Relaxed structures from a DFT study of gaseous ZnI2; name: zinc diiodide

They can include metastable forms and fragments. An ion may have rearranged or come apart. Learned potentials proposed many of the starting structures.

The neutral form of ZnI2 (2 I and 1 Zn atoms, singlet), relaxed in ωB97X-D3(BJ):
3
pbc="F F F"
Zn 0 0 0
I 2.243 -0.206 0.825
I -2.243 0.206 -0.825

The cation of ZnI2 (2 I and 1 Zn atoms, charge +1, doublet), relaxed in ωB97X-D3(BJ):
3
pbc="F F F"
Zn -0.063 0.006 -0.023
I 2.332 -0.228 0.831
I -2.268 0.222 -0.809

The anion of ZnI2 (2 I and 1 Zn atoms, charge -1, doublet), relaxed in ωB97X-D3(BJ):
3
pbc="F F F"
Zn 0.19 0.141 0.864
I 1.908 -1.039 -0.713
I -2.097 0.898 -0.151
